Relaxed surfaces of Sn5Ti8C8Ta4 (P-6m2)

Miller indices refer to the conventional cell with roughly a = 3.2 Å, c = 40.3 Å. A slab's termination, or an adsorbate's site, needn't be the most stable one. Unless it was free, the lattice is the bulk crystal's, which may come from another functional.

A (0001) slab (8 C, 5 Sn, 4 Ta and 8 Ti atoms), relaxed in RPBE:
25
Lattice="3.1996 0 0 -1.5998 2.7709 0 0 0 52.7933" pbc="T T F"
Sn 0 0 7.256
Ti 0 1.847 9.812
C 1.6 0.924 10.859
Ta 0 0 12.186
C 0 1.847 13.498
Ti 1.6 0.924 14.555
Sn 0 0 16.915
Ti 1.6 0.924 19.272
C 0 1.847 20.336
Ta 0 0 21.656
C 1.6 0.924 22.975
Ti 0 1.847 24.039
Sn 0 0 26.397
Ti 0 1.847 28.754
C 1.6 0.924 29.818
Ta 0 0 31.137
C 0 1.847 32.457
Ti 1.6 0.924 33.522
Sn 0 0 35.878
Ti 1.6 0.924 38.238
C 0 1.847 39.296
Ta 0 0 40.607
C 1.6 0.924 41.934
Ti 0 1.847 42.981
Sn 0 0 45.537

A (0001) slab with H added as an adsorbate (32 C, 1 H, 20 Sn, 16 Ta and 32 Ti atoms), relaxed in RPBE with the first 52 atoms held:
101
Lattice="6.3991 0 0 -3.1996 5.5418 0 0 0 52.7933" pbc="T T F"
Sn 0 0 6.006
Sn 3.2 0 6.006
Sn -1.6 2.771 6.006
Sn 1.6 2.771 6.006
Ti 0 1.847 8.562
Ti 3.2 1.847 8.562
Ti -1.6 4.618 8.562
Ti 1.6 4.618 8.562
C 1.6 0.924 9.609
C 4.799 0.924 9.609
C 0 3.695 9.609
C 3.2 3.695 9.609
Ta 0 0 10.936
Ta 3.2 0 10.936
Ta -1.6 2.771 10.936
Ta 1.6 2.771 10.936
C 0 1.847 12.248
C 3.2 1.847 12.248
C -1.6 4.618 12.248
C 1.6 4.618 12.248
Ti 1.6 0.924 13.305
Ti 4.799 0.924 13.305
Ti 0 3.695 13.305
Ti 3.2 3.695 13.305
Sn 0 0 15.665
Sn 3.2 0 15.665
Sn -1.6 2.771 15.665
Sn 1.6 2.771 15.665
Ti 1.6 0.924 18.022
Ti 4.799 0.924 18.022
Ti 0 3.695 18.022
Ti 3.2 3.695 18.022
C 0 1.847 19.086
C 3.2 1.847 19.086
C -1.6 4.618 19.086
C 1.6 4.618 19.086
Ta 0 0 20.406
Ta 3.2 0 20.406
Ta -1.6 2.771 20.406
Ta 1.6 2.771 20.406
C 1.6 0.924 21.725
C 4.799 0.924 21.725
C 0 3.695 21.725
C 3.2 3.695 21.725
Ti 0 1.847 22.789
Ti 3.2 1.847 22.789
Ti -1.6 4.618 22.789
Ti 1.6 4.618 22.789
Sn 0 0 25.147
Sn 3.2 0 25.147
Sn -1.6 2.771 25.147
Sn 1.6 2.771 25.147
Ti 0 1.847 27.505
Ti 3.2 1.847 27.505
Ti -1.6 4.618 27.505
Ti 1.6 4.618 27.505
C 1.6 0.924 28.571
C 4.799 0.924 28.571
C 0 3.695 28.571
C 3.2 3.695 28.571
Ta 0 0 29.888
Ta 3.2 0 29.888
Ta -1.6 2.771 29.888
Ta 1.6 2.771 29.888
C 0 1.847 31.206
C 3.2 1.847 31.206
C -1.6 4.618 31.206
C 1.6 4.618 31.206
Ti 1.6 0.924 32.273
Ti 4.799 0.924 32.273
Ti 0 3.695 32.273
Ti 3.2 3.694 32.273
Sn 0 0 34.63
Sn 3.2 0 34.631
Sn -1.6 2.771 34.631
Sn 1.6 2.771 34.631
Ti 1.599 0.923 37.002
Ti 4.8 0.923 37.002
Ti 0 3.695 36.996
Ti 3.2 3.696 37.002
C 0 1.847 38.056
C 3.2 1.847 38.053
C -1.6 4.618 38.056
C 1.6 4.618 38.056
Ta 0 0 39.372
Ta -1.598 2.772 39.366
Ta 1.598 2.772 39.366
Ta 0 5.54 39.366
C 1.598 0.922 40.7
C 4.801 0.922 40.7
C 0 3.695 40.681
C 3.2 3.697 40.7
Ti 3.2 1.847 41.725
Ti 0 1.867 41.75
Ti -1.582 4.608 41.75
Ti 1.582 4.608 41.75
Sn 0 0 44.05
Sn -1.597 2.772 44.272
Sn 1.597 2.772 44.272
Sn 0 5.539 44.272
H 0 0 45.777

A (0001) slab with H added as an adsorbate (32 C, 1 H, 20 Sn, 16 Ta and 32 Ti atoms), relaxed in RPBE with the first 52 atoms held:
101
Lattice="6.3991 0 0 -3.1996 5.5418 0 0 0 52.7933" pbc="T T F"
Sn 0 0 6.006
Sn 3.2 0 6.006
Sn -1.6 2.771 6.006
Sn 1.6 2.771 6.006
Ti 0 1.847 8.562
Ti 3.2 1.847 8.562
Ti -1.6 4.618 8.562
Ti 1.6 4.618 8.562
C 1.6 0.924 9.609
C 4.799 0.924 9.609
C 0 3.695 9.609
C 3.2 3.695 9.609
Ta 0 0 10.936
Ta 3.2 0 10.936
Ta -1.6 2.771 10.936
Ta 1.6 2.771 10.936
C 0 1.847 12.248
C 3.2 1.847 12.248
C -1.6 4.618 12.248
C 1.6 4.618 12.248
Ti 1.6 0.924 13.305
Ti 4.799 0.924 13.305
Ti 0 3.695 13.305
Ti 3.2 3.695 13.305
Sn 0 0 15.665
Sn 3.2 0 15.665
Sn -1.6 2.771 15.665
Sn 1.6 2.771 15.665
Ti 1.6 0.924 18.022
Ti 4.799 0.924 18.022
Ti 0 3.695 18.022
Ti 3.2 3.695 18.022
C 0 1.847 19.086
C 3.2 1.847 19.086
C -1.6 4.618 19.086
C 1.6 4.618 19.086
Ta 0 0 20.406
Ta 3.2 0 20.406
Ta -1.6 2.771 20.406
Ta 1.6 2.771 20.406
C 1.6 0.924 21.725
C 4.799 0.924 21.725
C 0 3.695 21.725
C 3.2 3.695 21.725
Ti 0 1.847 22.789
Ti 3.2 1.847 22.789
Ti -1.6 4.618 22.789
Ti 1.6 4.618 22.789
Sn 0 0 25.147
Sn 3.2 0 25.147
Sn -1.6 2.771 25.147
Sn 1.6 2.771 25.147
Ti 0 1.847 27.507
Ti 3.2 1.847 27.507
Ti -1.6 4.618 27.507
Ti 1.6 4.618 27.507
C 1.6 0.924 28.573
C 4.799 0.924 28.573
C 0 3.695 28.573
C 3.2 3.695 28.573
Ta 0 0 29.891
Ta 3.199 0 29.89
Ta -1.6 2.771 29.891
Ta 1.6 2.771 29.891
C 0 1.847 31.21
C 3.199 1.847 31.209
C -1.6 4.618 31.209
C 1.6 4.618 31.209
Ti 1.6 0.924 32.275
Ti 4.799 0.923 32.275
Ti 0 3.694 32.275
Ti 3.2 3.695 32.276
Sn 0.001 0.002 34.637
Sn 3.201 0.001 34.639
Sn -1.598 2.771 34.637
Sn 1.601 2.772 34.637
Ti 1.602 0.922 37.014
Ti 4.8 0.924 37.015
Ti 0 3.697 37.014
Ti 3.2 3.695 37.012
C 0.002 1.848 38.063
C 3.201 1.851 38.065
C -1.598 4.619 38.066
C 1.603 4.618 38.065
Ta 3.204 0.002 39.379
Ta -1.6 2.773 39.375
Ta 1.603 2.773 39.375
Ta -3.198 5.54 39.375
C 1.601 0.926 40.704
C 4.799 0.924 40.712
C 0.002 3.694 40.704
C 3.205 3.698 40.703
Ti 0.005 1.85 41.729
Ti 3.194 1.854 41.757
Ti -1.587 4.625 41.752
Ti 1.603 4.61 41.757
Sn 3.212 0.007 44.228
Sn 4.788 2.763 44.204
Sn 3.187 5.536 44.204
Sn 1.502 2.714 44.399
H 3.614 3.934 45.356
